Relaxed crystal structures

YZr5O12 (P1), relaxed in r2SCAN:
{"group": "P1", "cell": {"a": 5.208, "b": 6.372, "c": 7.371, "alpha": 107.68, "beta": 90.59, "gamma": 113.01}, "sites": [["Y", "1a", 0, 0, 0], ["Zr", "1a", 0.0631, 0.0391, 0.5143], ["Zr", "1a", 0.3459, 0.7063, 0.1787], ["Zr", "1a", 0.3553, 0.6761, 0.6393], ["Zr", "1a", 0.6889, 0.318, 0.839], ["Zr", "1a", 0.696, 0.3374, 0.3587], ["O", "1a", 0.0029, 0.6427, 0.9738], ["O", "1a", 0.0753, 0.6946, 0.4027], ["O", "1a", 0.2668, 0.9739, 0.7522], ["O", "1a", 0.2939, 0.0556, 0.257], ["O", "1a", 0.3798, 0.399, 0.0014], ["O", "1a", 0.453, 0.3384, 0.6124], ["O", "1a", 0.5005, 0.5798, 0.3835], ["O", "1a", 0.532, 0.7351, 0.9197], ["O", "1a", 0.7491, 0.9858, 0.3006], ["O", "1a", 0.7742, 0.0037, 0.7105], ["O", "1a", 0.804, 0.2677, 0.0912], ["O", "1a", 0.9709, 0.3797, 0.5942]]}

Y2Zr3N6 (C2/m), relaxed in r2SCAN:
{"group": "C2/m", "cell": {"a": 5.715, "b": 9.835, "c": 5.846, "beta": 109.06}, "sites": [["Y", "4g", 0, 0.1687, 0], ["Zr", "2c", 0, 0, 0.5], ["Zr", "4h", 0, 0.6638, 0.5], ["N", "4i", 0.2423, 0, 0.2878], ["N", "8j", 0.2719, 0.3221, 0.2794]]}

Y2Zr3Pt6Sb6 (Cm), relaxed in r2SCAN:
{"group": "Cm", "cell": {"a": 7.87, "b": 13.631, "c": 7.882, "beta": 109.45}, "sites": [["Y", "4b", 0, 0.1665, 0], ["Zr", "2a", -0.0004, 0, 0.4997], ["Zr", "4b", -0.0001, 0.6681, 0.4995], ["Sb", "2a", 0.2603, 0, 0.241], ["Sb", "4b", 0.2401, 0.34, 0.2409], ["Sb", "2a", 0.7378, 0, 0.7591], ["Sb", "4b", 0.7602, 0.3408, 0.7581], ["Pt", "4b", 0.129, 0.1668, 0.3876], ["Pt", "2a", 0.1323, 0.5, 0.3965], ["Pt", "2a", 0.1078, 0, 0.8544], ["Pt", "4b", 0.1234, 0.6721, 0.8546]]}

YZr3Rh3PtSb4 (R3m), relaxed in r2SCAN:
{"group": "R3m", "cell": {"a": 9.007, "c": 11.028}, "sites": [["Y", "3a", 0, 0, 0], ["Zr", "9b", 0.501, 0.499, 0.0014], ["Sb", "3a", 0, 0, 0.5043], ["Sb", "9b", 0.4982, 0.5018, 0.4998], ["Pt", "3a", 0, 0, 0.258], ["Rh", "9b", 0.4948, 0.5052, 0.2486]]}

YZr3Pt4Sn3Sb (P-43m), relaxed in r2SCAN:
{"group": "P-43m", "cell": {"a": 6.429}, "sites": [["Y", "1a", 0, 0, 0], ["Zr", "3c", 0, 0.5, 0.5], ["Sb", "1b", 0.5, 0.5, 0.5], ["Sn", "3d", 0.5, 0, 0], ["Pt", "4e", 0.2577, 0.2577, 0.2577]]}

YZr3Ni5Sb5 (P1), relaxed in r2SCAN:
{"group": "P1", "cell": {"a": 7.471, "b": 7.46, "c": 6.14, "alpha": 65.83, "beta": 65.73, "gamma": 80.19}, "sites": [["Y", "1a", 0.4, 0.2, 0.2], ["Zr", "1a", 0.8005, 0.3929, 0.4032], ["Zr", "1a", 0.2055, 0.5993, 0.6023], ["Zr", "1a", 0.6031, 0.7946, 0.8015], ["Sb", "1a", 0.001, -0.0063, 0.4985], ["Sb", "1a", 0.3849, 0.1898, 0.7128], ["Sb", "1a", 0.811, 0.3821, 0.9011], ["Sb", "1a", 0.1918, 0.6163, 0.1009], ["Sb", "1a", 0.6236, 0.8037, 0.287], ["Ni", "1a", 0.0961, 0.3142, 0.05], ["Ni", "1a", 0.5055, 0.5068, 0.2532], ["Ni", "1a", 0.8992, 0.6839, 0.4703], ["Ni", "1a", 0.313, 0.8841, 0.6483], ["Ni", "1a", 0.6992, 0.0961, 0.8323]]}

YZr2Pt2AuSb4 (I-42d), relaxed in r2SCAN:
{"group": "I-42d", "cell": {"a": 9.651, "c": 9.472}, "sites": [["Y", "4a", 0, 0, 0], ["Zr", "8d", 0.3723, 0.25, 0.125], ["Au", "4b", 0, 0, 0.5], ["Pt", "8d", 0.8753, 0.25, 0.125], ["Sb", "16e", 0.0917, 0.3354, 0.9645]]}

YZr2Pt2AuSb4 (Cc), relaxed in r2SCAN:
{"group": "Cc", "cell": {"a": 9.543, "b": 13.61, "c": 8.334, "beta": 125.28}, "sites": [["Y", "4a", 0.875, 0.8789, 0.75], ["Zr", "4a", 0.3045, 0.9418, 0.3744], ["Zr", "4a", 0.6909, 0.8133, 0.1178], ["Pt", "4a", 0.3726, 0.8761, 0.7449], ["Pt", "4a", 0.94, 0.0632, 0.6248], ["Au", "4a", 0.557, 0.186, 0.8713], ["Sb", "4a", 0.0498, 0.7501, 0.1813], ["Sb", "4a", 0.6235, 0.002, 0.3202], ["Sb", "4a", 0.0351, 0.0898, -0.0039], ["Sb", "4a", 0.7858, 0.6598, 0.491]]}

YZr2Pt2AuSb4 (Cc), relaxed in HSEsol:
{"group": "Cc", "cell": {"a": 9.432, "b": 13.433, "c": 8.223, "beta": 125.26}, "sites": [["Y", "4a", 0.875, 0.8788, 0.75], ["Zr", "4a", 0.3048, 0.9409, 0.3738], ["Zr", "4a", 0.6909, 0.8134, 0.1191], ["Pt", "4a", 0.3729, 0.8759, 0.7458], ["Pt", "4a", 0.9393, 0.0631, 0.6245], ["Au", "4a", 0.5583, 0.1865, 0.8719], ["Sb", "4a", 0.0503, 0.7503, 0.1818], ["Sb", "4a", 0.6234, 0.0018, 0.3197], ["Sb", "4a", 0.0351, 0.0899, -0.0035], ["Sb", "4a", 0.7859, 0.659, 0.4925]]}

YHfZrPt2AuSb4 (I212121), relaxed in r2SCAN:
{"group": "I2_12_12_1", "cell": {"a": 9.513, "b": 9.629, "c": 9.59}, "sites": [["Y", "4a", 0.3752, 0, 0.25], ["Hf", "4b", 0.25, 0.3823, 0], ["Zr", "4c", 0, 0.25, 0.3724], ["Pt", "4a", 0.8756, 0, 0.25], ["Pt", "4b", 0.25, 0.8725, 0], ["Au", "4c", 0, 0.25, 0.8776], ["Sb", "8d", 0.0898, 0.0862, 0.0916], ["Sb", "8d", 0.334, 0.3412, 0.3424]]}

YZr2Pt3Sb3Te (Cc), relaxed in r2SCAN:
{"group": "Cc", "cell": {"a": 9.486, "b": 13.616, "c": 8.312, "beta": 125.41}, "sites": [["Y", "4a", 0.875, 0.8766, 0.75], ["Zr", "4a", 0.3181, 0.9375, 0.3837], ["Zr", "4a", 0.6949, 0.8155, 0.1206], ["Pt", "4a", 0.3757, 0.8773, 0.7465], ["Pt", "4a", 0.9437, 0.0625, 0.6267], ["Pt", "4a", 0.5553, 0.1832, 0.8769], ["Sb", "4a", 0.0517, 0.751, 0.1804], ["Sb", "4a", 0.626, -0.0009, 0.323], ["Sb", "4a", 0.037, 0.0886, -0.0033], ["Te", "4a", 0.7888, 0.6672, 0.4926]]}

YZr2Pt2CuSb4 (Cc), relaxed in r2SCAN:
{"group": "Cc", "cell": {"a": 9.486, "b": 13.407, "c": 8.233, "beta": 125.44}, "sites": [["Y", "4a", 0.875, 0.8765, 0.75], ["Zr", "4a", 0.3082, 0.9378, 0.3751], ["Zr", "4a", 0.693, 0.8137, 0.1264], ["Pt", "4a", 0.3775, 0.8764, 0.7547], ["Pt", "4a", 0.9399, 0.0641, 0.626], ["Cu", "4a", 0.5596, 0.1873, 0.8723], ["Sb", "4a", 0.0473, 0.7462, 0.1689], ["Sb", "4a", 0.6231, -0.0062, 0.3277], ["Sb", "4a", 0.0394, 0.0892, 0.0007], ["Sb", "4a", 0.7914, 0.6675, 0.5051]]}

Y3Zr9Pt9Au3Sb16 (R3), relaxed in r2SCAN:
{"group": "R3", "cell": {"a": 13.53, "c": 16.536}, "sites": [["Y", "9b", 0.1679, 0.9578, 0.2083], ["Zr", "9b", 0.8257, 0.5342, 0.2914], ["Zr", "9b", 0.1673, 0.9572, 0.709], ["Zr", "9b", 0.1688, 0.2095, 0.4661], ["Pt", "9b", 0.5067, 0.1249, 0.3701], ["Pt", "9b", 0.1661, 0.7053, 0.4603], ["Pt", "9b", 0.8345, 0.7993, 0.5414], ["Au", "9b", 0.8267, 0.0438, 0.2998], ["Sb", "3a", 0, 0, 0.0869], ["Sb", "3a", 0, 0, 0.3472], ["Sb", "3a", 0, 0, 0.5948], ["Sb", "3a", 0, 0, 0.838], ["Sb", "9b", 0.1135, 0.7133, 0.3054], ["Sb", "9b", 0.9414, 0.384, 0.2184], ["Sb", "9b", 0.7728, 0.0487, 0.1375], ["Sb", "9b", 0.6124, 0.7118, 0.0568]]}

Y3Zr9Pt9Au3Sb14As2 (R3), relaxed in r2SCAN:
{"group": "R3", "cell": {"a": 13.419, "c": 16.575}, "sites": [["Y", "9b", 0.1689, 0.9576, 0.2083], ["Zr", "9b", 0.8207, 0.5298, 0.2877], ["Zr", "9b", 0.1634, 0.9577, 0.7062], ["Zr", "9b", 0.1696, 0.2095, 0.465], ["Pt", "9b", 0.5075, 0.1229, 0.37], ["Pt", "9b", 0.1719, 0.7039, 0.4594], ["Pt", "9b", 0.8378, 0.805, 0.5412], ["Au", "9b", 0.8252, 0.0456, 0.2994], ["Sb", "3a", 0, 0, 0.0869], ["Sb", "3a", 0, 0, 0.3464], ["As", "3a", 0, 0, 0.5904], ["As", "3a", 0, 0, 0.8357], ["Sb", "9b", 0.115, 0.7126, 0.3052], ["Sb", "9b", 0.9417, 0.3844, 0.2184], ["Sb", "9b", 0.7703, 0.0488, 0.138], ["Sb", "9b", 0.612, 0.7105, 0.0574]]}

Y3Zr9Pt9Au3Sb16 (R3m), relaxed in r2SCAN:
{"group": "R3m", "cell": {"a": 17.725, "c": 10.932}, "sites": [["Y", "9b", 0.0839, 0.9161, 0.6667], ["Zr", "9b", 0.9195, 0.0805, 0.3507], ["Zr", "18c", 0.7568, 0.0104, 0.0093], ["Au", "9b", 0.8949, 0.1051, 0.6081], ["Pt", "9b", 0.0859, 0.9141, 0.9355], ["Pt", "18c", -0.0068, 0.7472, 0.2579], ["Sb", "3a", 0, 0, 0.5007], ["Sb", "9b", 0.8318, 0.1682, 0.1753], ["Sb", "9b", 0.0815, 0.9185, 0.1851], ["Sb", "9b", 0.9171, 0.0829, 0.8549], ["Sb", "18c", 0.7387, -0.0108, 0.5038]]}

Y3Zr9Pt9Au3Sb16 (P1), relaxed in r2SCAN:
{"group": "P1", "cell": {"a": 9.541, "b": 9.585, "c": 9.548, "alpha": 89.97, "beta": 90.04, "gamma": 89.98}, "sites": [["Y", "1a", 0.375, 0, 0.25], ["Y", "1a", 0.1115, 0.0037, 0.7443], ["Y", "1a", -0.0062, 0.2549, 0.3712], ["Zr", "1a", 0.8653, 0.5032, 0.7444], ["Zr", "1a", 0.6267, 0.5091, 0.2518], ["Zr", "1a", 0.2358, 0.3825, -0.0058], ["Zr", "1a", 0.7529, 0.1251, -0.0055], ["Zr", "1a", 0.7469, 0.8781, 0.4944], ["Zr", "1a", 0.2434, 0.6306, 0.4942], ["Zr", "1a", -0.0098, 0.7508, 0.118], ["Zr", "1a", 0.4995, 0.7514, 0.8701], ["Zr", "1a", 0.5004, 0.2574, 0.6286], ["Au", "1a", 0.2558, 0.1304, 0.5021], ["Au", "1a", 0.2445, 0.8771, -0.0049], ["Au", "1a", 0.5018, 0.2605, 0.1208], ["Pt", "1a", 0.8702, -0.0074, 0.2414], ["Pt", "1a", 0.622, 0.0045, 0.7487], ["Pt", "1a", 0.3686, 0.5033, 0.7488], ["Pt", "1a", 0.1202, 0.5156, 0.2411], ["Pt", "1a", 0.7466, 0.6285, -0.0054], ["Pt", "1a", 0.7343, 0.3793, 0.5008], ["Pt", "1a", -0.0122, 0.2629, 0.8727], ["Pt", "1a", -0.0129, 0.7443, 0.6195], ["Pt", "1a", 0.5034, 0.7455, 0.3732], ["Sb", "1a", 0.0794, 0.0951, 0.0828], ["Sb", "1a", 0.3357, 0.3539, 0.3355], ["Sb", "1a", 0.5819, 0.594, 0.5919], ["Sb", "1a", 0.8306, 0.8396, 0.8334], ["Sb", "1a", 0.4143, 0.9068, 0.588], ["Sb", "1a", 0.5861, 0.4188, 0.9031], ["Sb", "1a", 0.9024, 0.5896, 0.4047], ["Sb", "1a", 0.1522, 0.6598, 0.8327], ["Sb", "1a", 0.8289, 0.1679, 0.6596], ["Sb", "1a", 0.6557, 0.8382, 0.1549], ["Sb", "1a", 0.9044, 0.4186, 0.0873], ["Sb", "1a", 0.0822, 0.9095, 0.4086], ["Sb", "1a", 0.4092, 0.0957, 0.9054], ["Sb", "1a", 0.6623, 0.1615, 0.3373], ["Sb", "1a", 0.3425, 0.6606, 0.1566], ["Sb", "1a", 0.1543, 0.3485, 0.6611]]}
